Relaxed structures: I4/mmm Ba2ZnN2(110) on F-43m ZnTe(110)

2 cells of Ba2ZnN2(110) on 3 of ZnTe(110), with [1-10] along [001]; the film is strained by +3.8% and +0.0% in the plane and −0.9% along its normal. The learned potential PET-MAD placed the film on the substrate, for up to three pairs of terminations. DFT then relaxed up to 6 Å on each side of the interface, with the rest of the substrate held and the rest of the film rigid, and the same atoms of each slab alone.

The interface (32 Ba, 32 N, 27 Te and 43 Zn atoms), relaxed in r2SCAN+rVV10:
134
Lattice="0 6.0853 0 -12.909 0 0 0 0 53.76" pbc="T T F"
Te -10.761 4.4 6.716
Te -6.458 4.4 6.716
Te -2.155 4.4 6.716
Zn -8.611 5.62 7.444
Zn -4.308 5.62 7.444
Zn -0.005 5.62 7.444
Zn -10.759 3.059 8.977
Zn -6.456 3.059 8.977
Zn -2.153 3.059 8.977
Te -8.609 1.528 9.081
Te -4.306 1.528 9.081
Te -0.003 1.528 9.081
Te -10.757 4.547 11.185
Te -6.454 4.547 11.185
Te -2.151 4.547 11.185
Zn -8.605 6.075 11.228
Zn -4.302 6.075 11.228
Zn 0.001 6.075 11.228
Te -8.606 1.521 13.351
Te -4.303 1.521 13.351
Te 0 1.521 13.351
Zn -10.758 3.043 13.351
Zn -6.455 3.043 13.351
Zn -2.151 3.043 13.351
Zn -8.606 0 15.502
Zn -4.303 0 15.502
Zn 0 0 15.502
Te -10.758 4.564 15.502
Te -6.455 4.564 15.502
Te -2.151 4.564 15.502
Te -8.606 1.521 17.654
Te -4.303 1.521 17.654
Te 0 1.521 17.654
Zn -10.758 3.043 17.654
Zn -6.455 3.043 17.654
Zn -2.151 3.043 17.654
Zn -0.003 -0.001 19.785
Te -10.739 4.592 19.76
Te -6.457 4.583 19.77
Te -2.175 4.59 19.764
Zn -8.595 0.034 19.857
Zn -4.318 0.034 19.857
Te -0.004 1.678 21.846
Zn -6.46 3 21.833
Zn -10.614 3.03 21.854
Zn -2.301 3.033 21.863
Te -8.56 1.452 22.102
Te -4.357 1.455 22.101
Zn -0.005 5.729 23.366
Te -6.46 4.382 24.038
Te -10.703 4.595 23.954
Te -2.222 4.603 23.964
Zn -8.476 0.013 24.478
Zn -4.46 0.036 24.48
N -8.333 0.414 26.449
Zn -6.472 0.372 26.448
N -4.613 0.445 26.448
Ba -8.672 3.191 26.597
Ba -4.254 3.212 26.601
Ba -10.96 0.226 26.884
Ba -1.993 0.204 26.903
Zn -0.017 2.956 26.961
N -11.124 2.845 27.159
N -1.813 2.782 27.165
N -8.258 3.114 29.55
Zn -6.447 3.263 29.533
N -4.637 3.437 29.546
Ba -8.47 0.208 29.619
Ba -4.428 0.162 29.631
N -1.819 0.035 29.735
Zn -12.9 0.108 29.731
N -11.068 0.116 29.718
Ba -10.897 3.211 29.723
Ba -1.999 3.224 29.729
Ba -10.893 0.115 32.579
Zn -6.456 0.158 32.578
Ba -2.022 0.19 32.577
N -4.641 0.339 32.577
N -1.816 3.036 32.577
Ba -8.476 3.233 32.577
Ba -4.438 3.158 32.579
Zn -0.001 3.2 32.578
N -11.095 3.381 32.577
N -8.271 6.078 32.577
Ba -4.438 0.115 35.484
Ba -8.476 0.19 35.483
Zn -0.001 0.158 35.484
N -11.095 0.339 35.482
N -8.271 3.036 35.483
Ba -10.893 3.158 35.484
Zn -6.456 3.2 35.484
Ba -2.022 3.233 35.483
N -4.641 3.381 35.482
N -1.816 6.078 35.483
Ba -10.893 0.115 38.389
Zn -6.456 0.158 38.389
Ba -2.022 0.19 38.388
N -4.641 0.339 38.387
N -1.816 3.036 38.388
Ba -8.476 3.233 38.388
Ba -4.438 3.158 38.389
Zn -0.001 3.2 38.389
N -11.095 3.381 38.387
N -8.271 6.078 38.388
Ba -4.438 0.115 41.294
Ba -8.476 0.19 41.293
Zn -0.001 0.158 41.294
N -11.095 0.339 41.292
N -8.271 3.036 41.293
Ba -10.893 3.158 41.294
Zn -6.456 3.2 41.294
Ba -2.022 3.233 41.293
N -4.641 3.381 41.292
N -1.816 6.078 41.293
Ba -10.915 0.136 44.187
Ba -2.001 0.174 44.186
Ba -8.456 3.217 44.186
Ba -4.46 3.178 44.187
N -8.28 0.034 44.278
Zn -6.459 0.158 44.268
N -4.638 0.29 44.277
N -1.826 3.077 44.278
Zn -0.004 3.2 44.268
N -11.092 3.332 44.277
N -11.103 0.362 46.926
N -8.27 2.994 46.925
N -4.649 3.404 46.926
N -1.815 6.037 46.925
Ba -4.353 0.123 47.063
Ba -8.562 0.189 47.063
Zn -0.004 0.154 47.06
Ba -10.808 3.166 47.063
Zn -6.459 3.196 47.06
Ba -2.107 3.231 47.063

The strained slab of I4/mmm Ba2ZnN2(110) alone (32 Ba, 32 N and 16 Zn atoms), relaxed in r2SCAN+rVV10:
80
Lattice="0 6.0853 0 -12.909 0 0 0 0 33.6" pbc="T T F"
Ba -10.819 0.117 6.663
Zn -6.455 0.153 6.678
Ba -2.092 0.193 6.662
Ba -8.547 3.234 6.662
Ba -4.365 3.16 6.662
Zn -0.002 3.2 6.679
N -4.634 0.333 6.801
N -1.823 3.023 6.802
N -11.09 3.378 6.801
N -8.276 6.06 6.802
Ba -4.466 0.144 9.545
N -1.824 0.084 9.467
N -11.087 0.231 9.466
Ba -8.444 0.165 9.545
Zn -0.001 0.157 9.48
N -8.279 3.124 9.467
Ba -10.921 3.188 9.545
Zn -6.456 3.199 9.479
Ba -1.991 3.208 9.545
N -4.633 3.274 9.467
Ba -10.89 0.113 12.445
Zn -6.453 0.156 12.445
Ba -2.019 0.188 12.444
N -4.638 0.337 12.443
N -1.814 3.034 12.444
Zn -12.908 3.198 12.445
Ba -8.473 3.231 12.444
Ba -4.435 3.156 12.445
N -11.093 3.379 12.443
N -8.268 6.076 12.444
Zn -12.908 0.156 15.35
Ba -8.473 0.188 15.349
N -11.093 0.337 15.348
N -8.268 3.034 15.349
Zn -6.453 3.198 15.35
Ba -2.019 3.231 15.349
N -4.638 3.379 15.348
N -1.814 6.076 15.349
Ba -4.435 0.113 15.35
Ba -10.89 3.156 15.35
Ba -10.89 0.113 18.255
Zn -6.453 0.156 18.255
Ba -2.019 0.188 18.254
N -4.638 0.337 18.253
N -1.814 3.034 18.254
Zn -12.908 3.198 18.255
Ba -8.473 3.231 18.254
Ba -4.435 3.156 18.255
N -11.093 3.379 18.253
N -8.268 6.076 18.254
Ba -4.435 0.113 21.16
Zn -12.908 0.156 21.16
Ba -8.473 0.188 21.159
N -11.093 0.337 21.158
N -8.268 3.034 21.159
Ba -10.89 3.156 21.16
Zn -6.453 3.198 21.16
Ba -2.019 3.231 21.159
N -4.638 3.379 21.158
N -1.814 6.076 21.159
N -8.278 0.032 24.144
Ba -10.912 0.134 24.054
Zn -6.456 0.156 24.134
Ba -1.999 0.172 24.052
N -4.635 0.288 24.143
N -1.823 3.075 24.144
Ba -8.453 3.215 24.052
Ba -4.458 3.176 24.054
Zn -0.002 3.198 24.134
N -11.09 3.331 24.143
N -11.101 0.36 26.792
N -8.267 2.992 26.791
N -4.646 3.403 26.792
N -1.812 6.035 26.791
Ba -4.351 0.121 26.93
Ba -8.559 0.187 26.929
Zn -0.002 0.152 26.926
Ba -10.805 3.164 26.93
Zn -6.456 3.194 26.926
Ba -2.105 3.23 26.929
